Relaxed surfaces of NaAg2Te2 (P-3m1)

Miller indices refer to the conventional cell with roughly a = 4.5 Å, c = 7.5 Å. A slab's termination, or an adsorbate's site, needn't be the most stable one. Unless it was free, the lattice is the bulk crystal's, which may come from another functional.

A (10-13) slab (24 Ag, 12 Na and 24 Te atoms), relaxed in r2SCAN:
60
Lattice="8.9059 0 0 2.2265 14.0477 0 0 0 27.9447" pbc="T T F"
Te 0.65 3.887 7.419
Na 8.755 1.028 7.883
Te 5.126 2.044 8.065
Ag 2.17 5.875 8.559
Ag 7.209 3.723 8.837
Te 4.276 7.597 8.808
Ag 2.612 2.762 9.14
Ag 6.757 6.594 9.059
Te 9.128 7.874 9.157
Te 6.403 0.16 9.718
Te 4.309 13.955 9.658
Na 4.451 10.627 9.814
Na 8.783 10.928 9.772
Ag 4.564 4.962 9.913
Ag 8.948 5.348 10.442
Ag 6.45 13.604 11.528
Ag 2.253 13.84 11.521
Te 6.672 4.334 11.625
Te 2.386 4.397 11.616
Na 2.363 7.765 11.593
Ag 2.174 1.652 11.918
Te 2.155 11.089 11.854
Na 6.769 7.602 11.95
Te 6.654 10.795 11.995
Ag 6.582 1.523 12.238
Ag 4.359 10.5 13.622
Ag 8.941 10.583 13.675
Te 4.262 1.218 13.836
Te 8.937 1.347 13.819
Na 8.893 4.558 13.927
Na 4.466 4.482 14.017
Te 4.422 7.693 14.125
Te 9.097 7.822 14.109
Ag 6.644 12.504 14.27
Ag 2.32 12.588 14.322
Ag 6.777 7.516 15.707
Te 8.931 12.292 15.95
Na 6.59 1.438 15.995
Ag 2.279 7.388 16.027
Te 4.525 11.999 16.091
Te 2.067 4.643 16.328
Te 6.687 4.706 16.32
Na 2.09 1.275 16.352
Ag 4.426 9.248 16.423
Ag 9.136 9.484 16.417
Ag 4.411 3.692 17.503
Ag 8.795 4.078 18.032
Na 2.228 12.461 18.131
Te 6.956 8.879 18.226
Na 6.802 12.16 18.173
Te 2.37 9.133 18.287
Te 4.231 1.166 18.788
Ag 1.841 6.278 18.805
Ag 6.602 2.445 18.886
Te 9.083 1.443 19.137
Ag 6.15 5.317 19.108
Ag 2.283 3.165 19.385
Te 8.232 6.996 19.88
Na 4.603 8.012 20.062
Te 3.803 5.153 20.526

A (01-12) slab (24 Ag, 12 Na and 24 Te atoms), relaxed in r2SCAN:
60
Lattice="8.9059 0 0 0 11.0896 0 0 0 31.4456" pbc="T T F"
Te 2.225 8.742 7.691
Te 6.681 8.742 7.691
Na 0 10.809 7.696
Ag 0 7.396 8.486
Ag 4.453 7.47 8.551
Te 0 4.873 9.625
Te 4.453 4.909 9.637
Ag 2.214 6.535 9.992
Ag 6.692 6.535 9.992
Na 2.268 2.718 10.32
Na 6.638 2.718 10.32
Ag 2.226 9.642 10.343
Ag 6.68 9.642 10.343
Te 4.453 0.376 10.565
Te 0 0.462 10.645
Te 2.211 7.794 12.55
Te 6.695 7.794 12.55
Ag 4.453 9.486 12.531
Ag 0 9.521 12.582
Na 0 5.388 12.767
Na 4.453 5.437 12.777
Ag 4.453 1.304 13.211
Ag 0 1.392 13.32
Te 2.257 3.107 13.455
Te 6.649 3.107 13.455
Te 4.453 10.357 15.236
Ag 2.25 1.002 15.329
Ag 6.656 1.002 15.329
Te 0 10.404 15.285
Na 2.213 8.046 15.723
Na 6.693 8.046 15.723
Ag 2.25 4.001 16.116
Ag 6.656 4.001 16.116
Te 0 5.688 16.16
Te 4.453 5.735 16.209
Te 2.257 1.896 17.99
Te 6.649 1.896 17.99
Ag 0 3.611 18.126
Ag 4.453 3.699 18.235
Na 0 10.705 18.679
Na 4.453 10.656 18.669
Ag 0 6.571 18.863
Ag 4.453 6.607 18.914
Te 2.211 8.299 18.896
Te 6.695 8.299 18.896
Te 0 4.541 20.801
Te 4.453 4.627 20.881
Na 2.268 2.285 21.126
Na 6.638 2.285 21.126
Ag 2.226 6.45 21.103
Ag 6.68 6.45 21.103
Ag 2.214 9.557 21.454
Ag 6.692 9.557 21.454
Te 0 0.129 21.821
Te 4.453 0.093 21.809
Ag 4.453 8.623 22.894
Ag 0 8.696 22.96
Na 0 5.284 23.75
Te 2.225 7.351 23.754
Te 6.681 7.351 23.754
